Relaxed structures from a DFT study of a free-standing (112) film of 12 cation layers cut from tetragonal (P42/nmc) ZrO2; indexed on a 3.6 × 3.6 × 5.2 Å cell, bare

They can include metastable forms, forms that only their symmetry keeps from distorting, and reference structures, such as a clean host or a free molecule. Many lattices were held, and may come from another functional. Learned potentials proposed many of the starting structures, and made any amorphous part.

A film (48 O and 24 Zr atoms), relaxed in r2SCAN+rVV10:
72
Lattice="5.0837 0 0 0 7.2749 0 0 0 35.2" pbc="T T F"
O 3.144 5.803 6.976
O 0.755 1.653 7.288
Zr 2.158 0.286 7.737
O 3.218 2.334 7.683
Zr 2.285 4.223 7.743
O 0.866 5.899 7.822
Zr 4.788 2.1 8.97
O 3.61 0.155 9.219
O 0.905 3.773 9.271
O 3.442 4.397 9.411
O 1.095 0.55 9.611
Zr 4.982 5.828 9.559
O 3.842 2.128 10.934
O 1.248 5.679 11.07
Zr 2.521 0.503 11.225
Zr 2.492 4.016 11.294
O 3.781 6.062 11.444
O 1.403 2.349 11.572
O 1.234 0.239 12.895
O 3.788 3.902 12.881
Zr 5.064 2.269 13.027
Zr 5.059 5.916 13.07
O 3.743 0.692 13.182
O 1.248 4.292 13.231
O 1.211 2.134 14.692
O 3.755 5.794 14.674
Zr 2.492 0.507 14.856
Zr 2.505 4.138 14.887
O 3.751 2.496 15.066
O 1.223 6.138 15.071
O 3.762 0.355 16.503
O 1.225 3.988 16.512
Zr 5.036 2.357 16.688
Zr 5.034 6.009 16.697
O 1.222 0.729 16.874
O 3.761 4.377 16.861
O 3.764 2.221 18.324
O 1.22 5.849 18.337
Zr 2.494 0.593 18.509
Zr 2.494 4.215 18.503
O 1.222 2.595 18.695
O 3.768 6.237 18.688
O 1.21 0.454 20.132
O 3.77 4.086 20.127
Zr 5.037 2.441 20.343
Zr 5.049 6.086 20.311
O 3.754 0.818 20.506
O 1.22 4.433 20.523
O 1.206 2.26 22.015
O 3.793 5.935 21.968
Zr 2.522 4.31 22.129
Zr 2.526 0.682 22.172
O 3.782 2.713 22.305
O 1.25 6.325 22.318
O 3.95 0.604 23.626
O 1.246 4.165 23.755
Zr 5.039 6.213 23.906
Zr 5.07 2.45 23.973
O 3.797 4.551 24.129
O 1.306 0.825 24.264
O 3.646 2.404 25.588
Zr 2.448 4.402 25.639
O 0.907 5.831 25.788
O 3.455 6.459 25.928
O 1.078 2.799 25.979
Zr 2.255 0.858 26.23
O 3.417 4.331 27.375
O 0.686 0.621 27.517
Zr 4.709 2.671 27.461
Zr 4.835 6.008 27.456
O 3.305 1.305 27.912
O 0.61 4.428 28.224

A film (48 O and 24 Zr atoms), relaxed in r2SCAN+rVV10:
72
Lattice="5.0837 0 0 0 7.2749 0 0 0 35.2" pbc="T T F"
O 3.237 5.806 6.99
O 0.851 1.673 7.298
Zr 2.246 0.294 7.744
O 3.312 2.337 7.683
Zr 2.375 4.224 7.749
O 0.955 5.903 7.826
Zr 4.875 2.11 8.977
O 3.697 0.161 9.224
O 1.004 3.778 9.287
O 3.542 4.388 9.413
O 1.18 0.557 9.612
Zr 5.069 5.834 9.561
O 3.931 2.128 10.942
O 1.34 5.69 11.068
Zr 2.604 0.502 11.231
Zr 2.571 4.019 11.292
O 3.869 6.062 11.442
O 1.49 2.348 11.576
O 1.312 0.24 12.897
O 3.864 3.904 12.882
Zr 0.056 2.271 13.022
Zr 0.052 5.917 13.073
O 3.82 0.692 13.182
O 1.323 4.293 13.226
O 1.284 2.137 14.69
O 3.829 5.795 14.674
Zr 2.564 0.509 14.853
Zr 2.578 4.137 14.885
O 3.823 2.495 15.063
O 1.297 6.138 15.069
O 3.833 0.356 16.501
O 1.295 3.988 16.508
Zr 0.024 2.356 16.685
Zr 0.02 6.009 16.693
O 1.293 0.729 16.87
O 3.831 4.376 16.856
O 3.832 2.222 18.319
O 1.288 5.849 18.333
Zr 2.564 0.592 18.506
Zr 2.562 4.215 18.497
O 1.289 2.594 18.689
O 3.836 6.235 18.683
O 1.277 0.455 20.126
O 3.836 4.086 20.122
Zr 0.02 2.441 20.337
Zr 0.034 6.085 20.305
O 3.822 0.816 20.5
O 1.286 4.432 20.516
O 1.272 2.259 22.008
O 3.86 5.934 21.961
Zr 2.589 4.309 22.121
Zr 2.593 0.682 22.166
O 3.847 2.711 22.298
O 1.317 6.324 22.309
O 4.018 0.603 23.619
O 1.313 4.165 23.747
Zr 0.022 6.212 23.897
Zr 0.053 2.449 23.964
O 3.864 4.549 24.121
O 1.375 0.824 24.254
O 3.712 2.403 25.579
Zr 2.514 4.4 25.63
O 0.975 5.832 25.779
O 3.522 6.458 25.918
O 1.144 2.797 25.969
Zr 2.321 0.856 26.22
O 3.484 4.33 27.366
Zr 4.902 6.006 27.446
O 0.752 0.62 27.508
Zr 4.776 2.668 27.451
O 3.372 1.302 27.901
O 0.679 4.426 28.21
